Relaxed surfaces of ZrGe2Ga (Cmcm)

Miller indices refer to the conventional cell with roughly a = 3.9 Å, b = 20.2 Å, c = 3.8 Å. A slab's termination, or an adsorbate's site, needn't be the most stable one. Unless it was free, the lattice is the bulk crystal's, which may come from another functional.

A (010) slab (2 Ga, 4 Ge and 2 Zr atoms), relaxed in RPBE:
8
Lattice="3.8929 0 0 0 3.9005 0 0 0 22.5643" pbc="T T F"
Ge 2.92 1.95 7.455
Ga 0.973 0 7.59
Zr 2.92 0 9.771
Ge 0.973 1.95 10.287
Ge 2.92 1.95 12.278
Zr 0.973 0 12.794
Ga 2.92 0 14.974
Ge 0.973 1.95 15.11

A (010) slab with H added as an adsorbate (8 Ga, 16 Ge, 1 H and 8 Zr atoms), relaxed in RPBE with the first 16 atoms held:
33
Lattice="0 7.8009 0 -7.7857 -3.9005 0 0 0 22.5643" pbc="T T F"
Ge -4.866 -1.95 6.205
Ge -4.866 1.95 6.205
Ge -0.973 1.95 6.205
Ge -0.973 5.851 6.205
Ga -6.812 0 6.34
Ga -2.92 0 6.34
Ga -6.812 3.9 6.34
Ga -2.92 3.9 6.34
Zr -4.866 0 8.521
Zr -0.973 0 8.521
Zr -4.866 3.9 8.521
Zr -0.973 3.9 8.521
Ge -6.812 -1.95 9.037
Ge -6.812 1.95 9.037
Ge -2.92 1.95 9.037
Ge -2.92 5.851 9.037
Ge -4.875 -1.95 10.973
Ge -4.885 1.95 11.016
Ge -0.965 1.95 10.969
Ge -0.957 5.851 11.016
Zr -2.919 0 11.448
Zr -2.919 3.9 11.448
Zr -6.814 0.006 11.699
Zr -6.814 3.894 11.699
Ga -1.071 -0.175 13.691
Ga -4.767 0.178 13.69
Ga -4.767 3.723 13.69
Ga -1.071 4.076 13.691
Ge -6.811 -1.95 13.774
Ge -2.746 1.95 13.789
Ge -3.086 5.851 13.79
Ge -6.811 1.95 14.227
H -6.805 -1.95 15.339

A (010) slab with H added as an adsorbate (8 Ga, 16 Ge, 1 H and 8 Zr atoms), relaxed in RPBE with the first 16 atoms held:
33
Lattice="0 7.8009 0 -7.7857 -3.9005 0 0 0 22.5643" pbc="T T F"
Ge -4.866 -1.95 6.205
Ge -4.866 1.95 6.205
Ge -0.973 1.95 6.205
Ge -0.973 5.851 6.205
Ga -6.812 0 6.34
Ga -2.92 0 6.34
Ga -6.812 3.9 6.34
Ga -2.92 3.9 6.34
Zr -4.866 0 8.521
Zr -0.973 0 8.521
Zr -4.866 3.9 8.521
Zr -0.973 3.9 8.521
Ge -6.812 -1.95 9.037
Ge -6.812 1.95 9.037
Ge -2.92 1.95 9.037
Ge -2.92 5.851 9.037
Ge -4.866 -1.944 11.021
Ge -4.866 1.944 11.021
Ge -0.973 1.95 11.041
Ge -0.973 5.851 11.041
Zr -6.813 0 11.418
Zr -2.919 0 11.418
Zr -6.771 3.9 11.672
Zr -2.961 3.9 11.672
Ga -4.866 0 13.698
Ga -1.046 0 13.73
Ga -0.901 3.9 13.73
Ge -6.818 -1.86 13.765
Ge -6.818 1.86 13.765
Ge -2.914 1.86 13.765
Ge -2.914 5.941 13.765
Ga -4.866 3.9 14.017
H -4.866 3.9 15.592

A (010) slab with OH added as an adsorbate (8 Ga, 16 Ge, 1 H, 1 O and 8 Zr atoms), relaxed in RPBE with the first 16 atoms held:
34
Lattice="0 7.8009 0 -7.7857 -3.9005 0 0 0 22.5643" pbc="T T F"
Ge -4.866 -1.95 6.205
Ge -4.866 1.95 6.205
Ge -0.973 1.95 6.205
Ge -0.973 5.851 6.205
Ga -6.812 0 6.34
Ga -2.92 0 6.34
Ga -6.812 3.9 6.34
Ga -2.92 3.9 6.34
Zr -4.866 0 8.521
Zr -0.973 0 8.521
Zr -4.866 3.9 8.521
Zr -0.973 3.9 8.521
Ge -6.812 -1.95 9.037
Ge -6.812 1.95 9.037
Ge -2.92 1.95 9.037
Ge -2.92 5.851 9.037
Ge -4.865 -1.952 11.03
Ge -4.863 1.945 10.981
Ge -0.97 1.97 10.984
Ge -0.986 5.829 11.017
Zr -2.902 0.021 11.443
Zr -6.796 0.007 11.572
Zr -6.838 3.857 11.559
Zr -2.941 3.916 11.667
Ge -7.056 -2.066 13.716
Ga -1.064 -0.162 13.666
Ga -4.77 0.079 13.672
Ga -4.947 3.721 13.807
Ga -0.992 3.982 13.799
Ge -6.822 1.841 13.878
Ge -2.844 1.914 13.925
Ge -3.006 5.947 13.891
O -5.883 -2.864 15.205
H -5.233 -2.194 15.509

A (010) slab with OH added as an adsorbate (8 Ga, 16 Ge, 1 H, 1 O and 8 Zr atoms), relaxed in RPBE with the first 16 atoms held:
34
Lattice="0 7.8009 0 -7.7857 -3.9005 0 0 0 22.5643" pbc="T T F"
Ge -4.866 -1.95 6.205
Ge -4.866 1.95 6.205
Ge -0.973 1.95 6.205
Ge -0.973 5.851 6.205
Ga -6.812 0 6.34
Ga -2.92 0 6.34
Ga -6.812 3.9 6.34
Ga -2.92 3.9 6.34
Zr -4.866 0 8.521
Zr -0.973 0 8.521
Zr -4.866 3.9 8.521
Zr -0.973 3.9 8.521
Ge -6.812 -1.95 9.037
Ge -6.812 1.95 9.037
Ge -2.92 1.95 9.037
Ge -2.92 5.851 9.037
Ge -4.865 -1.952 11.021
Ge -4.864 1.953 11.02
Ge -0.975 1.95 11.044
Ge -0.97 5.853 11.04
Zr -6.809 3.902 11.434
Zr -2.919 3.906 11.433
Zr -6.776 0 11.664
Zr -2.954 -0.004 11.67
Ga -0.908 -0.007 13.741
Ga -4.865 3.899 13.727
Ga -1.03 3.908 13.738
Ge -6.833 -2.038 13.765
Ge -6.82 2.039 13.755
Ge -2.892 2.044 13.757
Ge -2.901 5.757 13.772
Ga -4.86 0.001 14.013
O -4.85 0.141 15.863
H -4.856 -0.741 16.27

A (010) slab with OH added as an adsorbate (8 Ga, 16 Ge, 1 H, 1 O and 8 Zr atoms), relaxed in RPBE with the first 16 atoms held:
34
Lattice="0 7.8009 0 -7.7857 -3.9005 0 0 0 22.5643" pbc="T T F"
Ge -4.866 -1.95 6.205
Ge -4.866 1.95 6.205
Ge -0.973 1.95 6.205
Ge -0.973 5.851 6.205
Ga -6.812 0 6.34
Ga -2.92 0 6.34
Ga -6.812 3.9 6.34
Ga -2.92 3.9 6.34
Zr -4.866 0 8.521
Zr -0.973 0 8.521
Zr -4.866 3.9 8.521
Zr -0.973 3.9 8.521
Ge -6.812 -1.95 9.037
Ge -6.812 1.95 9.037
Ge -2.92 1.95 9.037
Ge -2.92 5.851 9.037
Ge -4.887 -1.952 10.987
Ge -0.961 1.949 10.982
Ge -4.891 1.95 10.985
Ge -0.956 5.851 10.98
Zr -2.927 0.001 11.44
Zr -2.923 3.902 11.44
Zr -6.817 -0.038 11.745
Zr -6.818 3.93 11.724
Ga -4.741 -0.298 13.69
Ga -1.11 0.297 13.671
Ge -6.823 1.942 13.741
Ga -1.107 3.602 13.69
Ga -4.739 4.202 13.672
Ge -3.198 1.957 13.767
Ge -2.646 5.857 13.772
Ge -6.818 -1.968 14.343
O -6.82 1.812 15.574
H -6.835 2.7 15.972

A (010) slab (8 Ga, 16 Ge and 8 Zr atoms), relaxed in RPBE with the first 16 atoms held:
32
Lattice="0 7.8009 0 -7.7857 -3.9005 0 0 0 22.5643" pbc="T T F"
Ge -4.866 -1.95 6.205
Ge -4.866 1.95 6.205
Ge -0.973 1.95 6.205
Ge -0.973 5.851 6.205
Ga -6.812 0 6.34
Ga -2.92 0 6.34
Ga -6.812 3.9 6.34
Ga -2.92 3.9 6.34
Zr -4.866 0 8.521
Zr -0.973 0 8.521
Zr -4.866 3.9 8.521
Zr -0.973 3.9 8.521
Ge -6.812 -1.95 9.037
Ge -6.812 1.95 9.037
Ge -2.92 1.95 9.037
Ge -2.92 5.851 9.037
Ge -4.87 -1.952 11.026
Ge -4.875 1.944 11.029
Ge -0.972 1.948 11.026
Ge -0.966 5.845 11.029
Zr -2.918 -0.003 11.5
Zr -2.923 3.898 11.5
Zr -6.814 -0.004 11.564
Zr -6.814 3.898 11.556
Ga -4.848 -0.005 13.712
Ga -0.987 -0.006 13.71
Ga -4.855 3.894 13.709
Ga -0.994 3.895 13.713
Ge -2.922 1.944 13.817
Ge -2.921 5.844 13.813
Ge -6.815 -1.954 13.943
Ge -6.814 1.944 13.969
